Relaxed structures: Cmcm Hf3AlN(001) on C2/c SrGa4O7(110)

5 cells of Hf3AlN(001) on 2 of SrGa4O7(110), with [1-10] along [001]; the film is strained by +1.8% and −4.5% in the plane and +1.5% along its normal. The learned potential PET-MAD placed the film on the substrate, for up to three pairs of terminations. DFT then relaxed up to 6 Å on each side of the interface, with the rest of the substrate held and the rest of the film rigid, and the same atoms of each slab alone.

The interface (15 Al, 48 Ga, 45 Hf, 15 N, 84 O and 12 Sr atoms), relaxed in r2SCAN+rVV10:
219
Lattice="5.7054 0 0 2.0607 15.8983 0 0 0 48" pbc="T T F"
O 3.195 6.52 6.537
O 7.078 14.469 6.537
O 2.529 2.22 7.095
Ga 4.669 5.745 7.094
O 6.412 10.169 7.095
Ga 2.847 13.694 7.094
O 5.959 6.934 7.325
O 4.137 14.883 7.325
Sr 0.565 1.06 7.381
Sr 4.448 9.009 7.381
O 4.756 4.141 7.888
Ga 1.947 6.577 7.901
O 2.934 12.09 7.888
Ga 5.83 14.526 7.901
Ga 3.015 3.324 8.35
Ga 6.898 11.273 8.35
O 1.885 4.855 8.692
O 5.768 12.804 8.692
O 2.74 7.88 8.897
O 6.623 15.83 8.897
Ga 5.981 4.125 9.349
Ga 4.159 12.074 9.349
O 0.599 2.353 9.532
O 4.482 10.303 9.532
O 3.471 2.747 10.046
O 1.649 10.697 10.046
Ga 3.882 0.977 10.197
Ga 2.06 8.927 10.197
O 2.228 0.22 10.72
O 5.299 5.146 10.654
O 6.111 8.169 10.72
O 3.477 13.095 10.654
Ga 1.033 1.594 11.13
Ga 4.916 9.543 11.13
Ga 6.008 6.524 11.59
Ga 4.186 14.473 11.59
O 5.073 0.902 11.658
O 3.25 8.851 11.658
Sr 3.487 4.218 12.108
Sr 1.665 12.167 12.108
O 1.963 6.194 12.288
O 5.846 14.143 12.288
O 1.678 2.572 12.492
O 5.561 10.521 12.492
Ga 3.156 7.468 12.917
Ga 7.039 15.417 12.917
O 4.816 6.7 12.999
O 2.993 14.649 12.999
O 5.011 3.738 14.034
O 3.189 11.687 14.034
Ga 0.966 2.971 14.117
Ga 4.849 10.92 14.117
O 2.443 7.866 14.542
O 6.326 15.815 14.542
O 2.158 4.244 14.746
O 6.041 12.193 14.746
Sr 6.34 6.221 14.925
Sr 4.517 14.17 14.925
O 0.871 1.587 15.376
Ga 3.818 3.914 15.444
O 4.754 9.537 15.376
Ga 1.996 11.864 15.444
Ga 4.911 0.877 15.921
Ga 3.089 8.827 15.921
O 3.724 2.271 16.337
O 1.901 10.22 16.337
O 4.531 5.318 16.354
O 2.709 13.268 16.354
Ga 2.058 1.523 16.829
Ga 5.941 9.472 16.829
O 6.34 7.697 17.002
O 4.517 15.646 17.002
O 5.309 0.131 17.541
O 3.487 8.081 17.541
Ga 3.885 6.306 17.714
Ga 2.063 14.255 17.714
O 1.413 2.51 18.189
O 2.22 5.557 18.205
O 5.296 10.459 18.189
O 6.103 13.506 18.205
Ga 1.033 6.951 18.621
Ga 4.916 14.9 18.621
Ga 2.125 3.914 19.099
Ga 6.008 11.864 19.099
O 5.073 6.241 19.167
O 3.25 14.19 19.167
Sr 5.309 1.608 19.617
Sr 3.487 9.557 19.617
O 3.785 3.584 19.797
O 1.963 11.534 19.797
O 1.678 7.912 20
O 5.561 15.861 20
Ga 4.978 4.858 20.426
Ga 3.155 12.807 20.426
O 0.933 4.09 20.508
O 4.816 12.039 20.508
O 1.128 1.129 21.543
O 5.011 9.078 21.543
Ga 2.788 0.361 21.625
Ga 6.671 8.31 21.625
O 4.265 5.256 22.05
O 2.443 13.206 22.05
O 3.981 1.635 22.254
O 2.158 9.584 22.254
Sr 2.457 3.611 22.434
Sr 6.34 11.56 22.434
O 0.92 6.904 22.844
Ga 3.814 9.249 22.942
Ga 5.644 1.326 22.952
O 4.74 14.944 22.957
Ga 4.939 6.219 23.38
Ga 3.064 14.187 23.418
O 0.63 2.742 23.844
O 4.53 10.646 23.846
O 3.789 7.63 23.905
O 7.627 15.613 23.93
Ga 2.081 6.805 24.315
Ga 5.908 14.963 24.437
O 2.646 5.097 24.532
O 6.372 13.204 24.626
O 5.452 5.523 24.964
O 3.496 13.373 24.989
Ga 5.731 3.736 25.209
Ga 3.844 11.597 25.21
O 1.468 7.869 25.621
O 2.15 10.848 25.626
O 3.154 0.117 25.755
O 4.122 3.001 25.871
Ga 2.918 4.424 26.244
Ga 6.756 12.296 26.151
Sr 4.938 7.395 26.541
O 1.214 3.818 26.621
Ga 1.874 9.303 26.646
O 5.121 11.475 26.556
Sr 3.299 14.958 26.827
Ga 3.853 1.415 26.9
O 3.474 5.668 27.469
O 3.428 9.171 27.626
O 2.002 12.903 27.585
O 5.109 0.356 27.793
O 6.202 9.119 27.87
O 2.776 2.12 28.214
Ga 5.971 3.892 28.243
Ga 4.854 10.511 28.159
Hf 3.694 5.874 29.459
Hf 2.251 12.434 29.536
Hf 3.052 9.1 29.736
Hf 7.216 15.523 29.679
Hf 4.367 2.635 29.782
Hf 1.714 2.01 30.028
N 2.072 7.152 30.056
N 1.416 10.504 30.114
N 2.766 4.097 30.168
Hf 6.02 8.481 30.159
N 6.264 13.579 30.189
N 3.436 0.661 30.282
Hf 1 5.275 30.542
Hf 5.274 11.641 30.605
Hf 4.467 14.701 30.59
Al 0.714 0.173 32.301
Al 5.8 3.139 32.255
Al 4.969 6.526 32.26
Al 4.334 9.519 32.278
Hf 1.743 10.484 32.345
Hf 3.802 1.004 32.394
Hf 3.21 4.135 32.356
Hf 2.353 7.373 32.364
Al 3.498 12.736 32.351
Hf 6.717 13.759 32.417
Hf 0.916 5.201 34.166
Hf 5.182 11.557 34.194
Hf 4.428 14.757 34.193
Hf 1.666 2.047 34.268
Hf 5.907 8.396 34.261
N 3.414 0.824 34.584
N 2.685 4.003 34.584
N 1.956 7.183 34.584
N 6.933 10.363 34.584
N 6.204 13.542 34.584
Hf 4.442 2.8 34.93
Hf 3.713 5.979 34.93
Hf 2.984 9.159 34.93
Hf 2.255 12.339 34.93
Hf 7.231 15.518 34.93
Hf 3.001 0.68 36.82
Al 0.405 1.593 36.813
Hf 2.272 3.859 36.82
Al 5.381 4.772 36.813
Hf 1.543 7.039 36.82
Al 4.652 7.952 36.813
Hf 6.519 10.219 36.82
Al 3.923 11.132 36.813
Hf 5.79 13.398 36.82
Al 3.194 14.311 36.813
Hf 4.454 2.802 38.706
Hf 3.724 5.982 38.706
Hf 2.996 9.162 38.706
Hf 2.267 12.341 38.706
Hf 7.243 15.521 38.706
N 3.424 0.827 39.018
N 2.695 4.007 39.018
N 1.966 7.187 39.018
N 6.942 10.366 39.018
N 6.213 13.546 39.018
Hf 1.652 2.025 39.413
Hf 0.923 5.205 39.413
Hf 5.9 8.385 39.413
Hf 5.171 11.564 39.413
Hf 4.442 14.744 39.413
Hf 3.867 1.006 41.169
Hf 3.138 4.185 41.169
Hf 2.409 7.365 41.169
Hf 1.68 10.544 41.169
Hf 6.657 13.724 41.169
Al 0.817 0.053 41.447
Al 5.793 3.232 41.447
Al 5.064 6.412 41.447
Al 4.335 9.592 41.447
Al 3.606 12.771 41.447

The strained slab of Cmcm Hf3AlN(001) alone (15 Al, 45 Hf and 15 N atoms), relaxed in r2SCAN+rVV10:
75
Lattice="5.7054 0 0 2.0607 15.8983 0 0 0 25.6" pbc="T T F"
Hf 4.509 2.834 6.981
Hf 3.78 6.013 6.981
Hf 3.051 9.193 6.981
Hf 2.322 12.373 6.981
Hf 7.299 15.552 6.981
N 3.497 0.873 7.158
N 2.768 4.053 7.158
N 2.039 7.232 7.158
N 7.016 10.412 7.158
N 6.287 13.592 7.158
Hf 1.724 2.082 7.626
Hf 0.995 5.261 7.626
Hf 5.971 8.441 7.626
Hf 5.242 11.621 7.626
Hf 4.513 14.8 7.626
Al 0.768 0.109 9.488
Hf 3.88 1.027 9.504
Al 5.744 3.288 9.488
Hf 3.151 4.207 9.504
Al 5.015 6.468 9.488
Hf 2.422 7.387 9.504
Al 4.286 9.648 9.488
Hf 1.693 10.566 9.504
Al 3.557 12.827 9.488
Hf 6.669 13.746 9.504
Hf 1.675 2.072 11.392
Hf 0.946 5.252 11.392
Hf 5.922 8.432 11.392
Hf 5.194 11.611 11.392
Hf 4.465 14.791 11.392
N 3.433 0.863 11.736
N 2.704 4.043 11.736
N 1.975 7.222 11.736
N 6.951 10.402 11.736
N 6.222 13.582 11.736
Hf 4.46 2.839 12.082
Hf 3.732 6.019 12.082
Hf 3.003 9.198 12.082
Hf 2.274 12.378 12.082
Hf 7.25 15.558 12.082
Hf 3.02 0.719 13.972
Al 0.423 1.632 13.965
Hf 2.291 3.899 13.972
Al 5.4 4.812 13.965
Hf 1.562 7.078 13.972
Al 4.671 7.991 13.965
Hf 6.538 10.258 13.972
Al 3.942 11.171 13.965
Hf 5.809 13.438 13.972
Al 3.213 14.351 13.965
Hf 4.472 2.842 15.858
Hf 3.743 6.021 15.858
Hf 3.014 9.201 15.858
Hf 2.285 12.381 15.858
Hf 7.262 15.56 15.858
N 3.443 0.867 16.171
N 2.714 4.046 16.171
N 1.985 7.226 16.171
N 6.961 10.406 16.171
N 6.232 13.585 16.171
Hf 1.671 2.064 16.565
Hf 0.942 5.244 16.565
Hf 5.918 8.424 16.565
Hf 5.189 11.603 16.565
Hf 4.46 14.783 16.565
Hf 3.886 1.045 18.322
Hf 3.157 4.224 18.322
Hf 2.428 7.404 18.322
Hf 1.699 10.584 18.322
Hf 6.675 13.763 18.322
Al 0.835 0.092 18.6
Al 5.812 3.272 18.6
Al 5.083 6.452 18.6
Al 4.354 9.631 18.6
Al 3.625 12.811 18.6

The interface (15 Al, 48 Ga, 45 Hf, 15 N, 84 O and 12 Sr atoms), relaxed in r2SCAN+rVV10:
219
Lattice="5.7054 0 0 2.0607 15.8983 0 0 0 48" pbc="T T F"
O 3.195 6.52 6.768
O 7.078 14.469 6.768
O 2.529 2.22 7.325
Ga 4.669 5.745 7.325
O 6.412 10.169 7.325
Ga 2.847 13.694 7.325
Sr 0.565 1.06 7.612
O 5.959 6.934 7.556
Sr 4.448 9.009 7.612
O 4.137 14.883 7.556
O 4.756 4.141 8.119
Ga 1.947 6.577 8.132
O 2.934 12.09 8.119
Ga 5.83 14.526 8.132
Ga 3.015 3.324 8.581
Ga 6.898 11.273 8.581
O 1.885 4.855 8.923
O 5.768 12.804 8.923
O 2.74 7.88 9.127
O 6.623 15.83 9.127
Ga 5.981 4.125 9.58
Ga 4.159 12.074 9.58
O 0.599 2.353 9.763
O 4.482 10.303 9.763
O 3.471 2.747 10.277
O 1.649 10.697 10.277
Ga 3.882 0.977 10.428
Ga 2.06 8.927 10.428
O 5.299 5.146 10.885
O 3.477 13.095 10.885
O 2.228 0.22 10.951
O 6.111 8.169 10.951
Ga 1.033 1.594 11.361
Ga 4.916 9.543 11.361
Ga 6.008 6.524 11.821
Ga 4.186 14.473 11.821
O 5.073 0.902 11.889
O 3.25 8.851 11.889
Sr 3.487 4.218 12.339
Sr 1.665 12.167 12.339
O 1.963 6.194 12.519
O 5.846 14.143 12.519
O 1.678 2.572 12.723
O 5.561 10.521 12.723
Ga 3.156 7.468 13.148
Ga 7.039 15.417 13.148
O 4.816 6.7 13.23
O 2.993 14.649 13.23
Ga 0.966 2.971 14.348
O 5.011 3.738 14.265
Ga 4.849 10.92 14.348
O 3.189 11.687 14.265
O 2.443 7.866 14.773
O 6.326 15.815 14.773
O 2.158 4.244 14.977
O 6.041 12.193 14.977
Sr 6.34 6.221 15.156
Sr 4.517 14.17 15.156
O 0.871 1.587 15.606
O 4.754 9.537 15.606
Ga 3.818 3.914 15.675
Ga 1.996 11.864 15.675
Ga 4.911 0.877 16.152
Ga 3.089 8.827 16.152
O 3.724 2.271 16.568
O 4.531 5.318 16.584
O 1.901 10.22 16.568
O 2.709 13.268 16.584
Ga 2.058 1.523 17.06
Ga 5.941 9.472 17.06
O 6.34 7.697 17.233
O 4.517 15.646 17.233
O 5.309 0.131 17.772
O 3.487 8.081 17.772
Ga 3.885 6.306 17.945
Ga 2.063 14.255 17.945
O 1.413 2.51 18.42
O 2.22 5.557 18.436
O 5.296 10.459 18.42
O 6.103 13.506 18.436
Ga 1.033 6.951 18.852
Ga 4.916 14.9 18.852
Ga 2.125 3.914 19.329
Ga 6.008 11.864 19.329
O 5.073 6.241 19.398
O 3.25 14.19 19.398
Sr 5.309 1.608 19.848
Sr 3.487 9.557 19.848
O 3.785 3.584 20.028
O 1.963 11.534 20.028
O 1.678 7.912 20.231
O 5.561 15.861 20.231
O 0.933 4.09 20.739
Ga 4.978 4.858 20.657
O 4.816 12.039 20.739
Ga 3.155 12.807 20.657
O 1.128 1.129 21.774
O 5.011 9.078 21.774
Ga 2.788 0.361 21.856
Ga 6.671 8.31 21.856
O 4.265 5.256 22.281
O 2.443 13.206 22.281
O 3.981 1.635 22.485
O 2.158 9.584 22.485
Sr 2.457 3.611 22.665
Sr 6.34 11.56 22.665
O 0.909 6.922 23.09
O 4.767 14.891 23.131
Ga 5.641 1.301 23.193
Ga 3.818 9.266 23.177
Ga 4.927 6.245 23.596
Ga 3.083 14.163 23.64
O 4.512 10.698 24.038
O 3.765 7.639 24.14
O 0.667 2.661 24.152
O 7.63 15.576 24.184
Ga 2.061 6.867 24.572
Ga 5.89 14.829 24.629
O 2.547 5.129 24.785
O 6.513 13.148 24.922
O 5.397 5.449 25.138
O 3.689 13.426 25.194
Ga 5.647 3.678 25.456
Ga 3.93 11.632 25.462
O 1.352 8.005 25.805
O 3.136 0.005 25.933
O 2.249 10.974 25.949
O 4.002 2.91 25.963
Ga 2.777 4.299 26.413
Ga 6.725 12.297 26.543
Ga 2.099 9.332 26.785
O 5.134 11.354 26.839
Sr 3.097 15.09 26.833
O 1.056 3.788 26.936
Sr 5.056 7.104 26.854
Ga 3.803 1.334 26.971
O 3.613 8.764 27.645
O 3.596 5.303 27.689
O 1.812 13.177 27.973
O 5.157 0.695 28.088
O 2.945 2.151 28.416
O 1.393 9.893 28.431
Ga 6.224 4.441 28.721
Ga 4.53 11.146 28.7
Hf 3.03 8.729 29.61
Hf 3.465 5.316 29.688
Al 0.936 6.674 29.703
Hf 1.879 11.864 29.735
Hf 4.617 2.061 29.758
Al 6.015 9.31 29.803
Al 4.995 13.245 29.758
Hf 7.22 15.01 29.797
Al 1.913 2.665 29.854
Al 4.448 15.741 29.933
Hf 4.316 10.768 31.44
Hf 5.857 4.357 31.463
Hf 4.998 7.511 31.735
Hf 0.802 1.089 31.846
Hf 3.475 13.846 31.876
N 4.794 2.374 31.987
N 4.025 5.511 31.958
N 3.269 8.737 31.956
N 2.48 11.883 31.977
N 7.455 15.058 32.04
Hf 3.701 0.423 32.329
Hf 3.042 3.556 32.325
Hf 2.238 6.749 32.277
Hf 1.525 9.925 32.311
Hf 6.401 13.114 32.308
Al 1.314 4.764 34.194
Hf 4.423 5.688 34.227
Al 6.294 7.96 34.229
Hf 3.683 8.865 34.232
Al 5.528 11.116 34.21
Hf 2.922 12.032 34.244
Al 2.056 1.625 34.27
Hf 5.16 2.534 34.253
Al 4.811 14.336 34.274
Hf 2.18 15.216 34.283
Hf 3.68 0.38 36.145
Hf 2.952 3.559 36.145
Hf 2.223 6.739 36.145
Hf 1.494 9.919 36.145
Hf 6.47 13.098 36.145
N 4.709 2.355 36.488
N 3.98 5.535 36.488
N 3.251 8.714 36.488
N 2.522 11.894 36.488
N 7.498 15.074 36.488
Hf 0.769 1.157 36.816
Hf 5.746 4.337 36.816
Hf 5.017 7.516 36.816
Hf 4.288 10.696 36.816
Hf 3.559 13.876 36.816
Hf 4.306 2.222 38.719
Al 1.673 3.115 38.736
Hf 3.577 5.402 38.719
Al 0.944 6.295 38.736
Hf 2.848 8.581 38.719
Al 5.92 9.474 38.736
Hf 2.119 11.761 38.719
Al 5.191 12.654 38.736
Hf 7.096 14.941 38.719
Al 4.462 15.834 38.736
Hf 0.729 1.165 40.637
Hf 5.705 4.345 40.637
Hf 4.977 7.524 40.637
Hf 4.248 10.704 40.637
Hf 3.519 13.884 40.637
N 4.643 2.351 41.075
N 3.914 5.531 41.075
N 3.185 8.71 41.075
N 2.456 11.89 41.075
N 7.433 15.07 41.075
Hf 3.649 0.39 41.224
Hf 2.92 3.57 41.224
Hf 2.191 6.749 41.224
Hf 1.462 9.929 41.224
Hf 6.439 13.108 41.224

The strained slab of Cmcm Hf3AlN(001) alone (15 Al, 45 Hf and 15 N atoms), relaxed in r2SCAN+rVV10:
75
Lattice="5.7054 0 0 2.0607 15.8983 0 0 0 25.6" pbc="T T F"
Al 1.652 3.162 7.014
Al 0.924 6.337 7.014
Al 5.899 9.521 7.013
Al 5.172 12.699 7.015
Al 4.442 15.877 7.014
Hf 4.285 2.199 7.271
Hf 3.558 5.38 7.271
Hf 2.827 8.559 7.271
Hf 2.1 11.739 7.27
Hf 7.076 14.919 7.271
Hf 0.778 1.169 9.026
Hf 5.754 4.348 9.028
Hf 5.025 7.529 9.026
Hf 4.296 10.708 9.027
Hf 3.567 13.887 9.027
N 4.704 2.362 9.411
N 3.975 5.542 9.411
N 3.246 8.722 9.411
N 2.517 11.901 9.411
N 7.494 15.081 9.411
Hf 2.95 3.572 9.75
Hf 1.492 9.932 9.75
Hf 6.469 13.112 9.75
Hf 3.679 0.393 9.75
Hf 2.222 6.752 9.75
Al 2.011 1.598 11.63
Hf 5.136 2.521 11.627
Al 1.282 4.778 11.63
Hf 4.407 5.701 11.627
Al 6.258 7.957 11.63
Hf 3.679 8.881 11.627
Al 5.529 11.138 11.63
Hf 2.949 12.06 11.627
Al 4.8 14.317 11.63
Hf 2.221 15.24 11.627
Hf 3.679 0.389 13.525
Hf 2.95 3.568 13.525
Hf 2.221 6.748 13.525
Hf 1.492 9.928 13.525
Hf 6.469 13.107 13.525
N 4.707 2.364 13.867
N 3.979 5.544 13.867
N 3.25 8.723 13.867
N 2.521 11.903 13.867
N 7.497 15.083 13.867
Hf 0.768 1.166 14.195
Hf 5.745 4.346 14.195
Hf 5.016 7.525 14.195
Hf 4.287 10.705 14.195
Hf 3.558 13.885 14.195
Hf 4.305 2.231 16.098
Al 1.671 3.124 16.115
Hf 3.576 5.411 16.098
Al 0.943 6.304 16.115
Hf 2.847 8.59 16.098
Al 5.919 9.483 16.115
Hf 2.118 11.77 16.098
Al 5.19 12.663 16.115
Hf 7.095 14.95 16.098
Al 4.461 15.843 16.115
Hf 0.728 1.174 18.017
Hf 5.704 4.354 18.017
Hf 4.975 7.533 18.017
Hf 4.246 10.713 18.017
Hf 3.518 13.893 18.017
N 4.642 2.36 18.454
N 3.913 5.54 18.454
N 3.184 8.719 18.454
N 2.455 11.899 18.454
N 7.431 15.079 18.454
Hf 3.648 0.399 18.603
Hf 2.919 3.579 18.603
Hf 2.19 6.758 18.603
Hf 1.461 9.938 18.603
Hf 6.437 13.118 18.603
